Relaxed structures from a DFT study of gaseous LuH2; name: lutetium dihydride

They can include metastable forms and fragments. An ion may have rearranged or come apart. Learned potentials proposed many of the starting structures.

The neutral form of LuH2 (2 H and 1 Lu atoms, doublet), relaxed in ωB97X-D3(BJ):
3
pbc="F F F"
Lu -0.399 -0.471 0.216
H 1.456 -0.434 0.749
H -1.057 0.905 -0.965

The cation of LuH2 (2 H and 1 Lu atoms, charge +1, singlet), relaxed in ωB97X-D3(BJ):
3
pbc="F F F"
Lu 0.653 0.247 0.208
H -0.833 1.278 -0.177
H 0.18 -1.525 -0.03

The anion of LuH2 (2 H and 1 Lu atoms, charge -1, singlet), relaxed in ωB97X-D3(BJ):
3
pbc="F F F"
Lu -0.531 -0.556 0.335
H 1.441 -0.352 0.647
H -0.91 0.908 -0.982
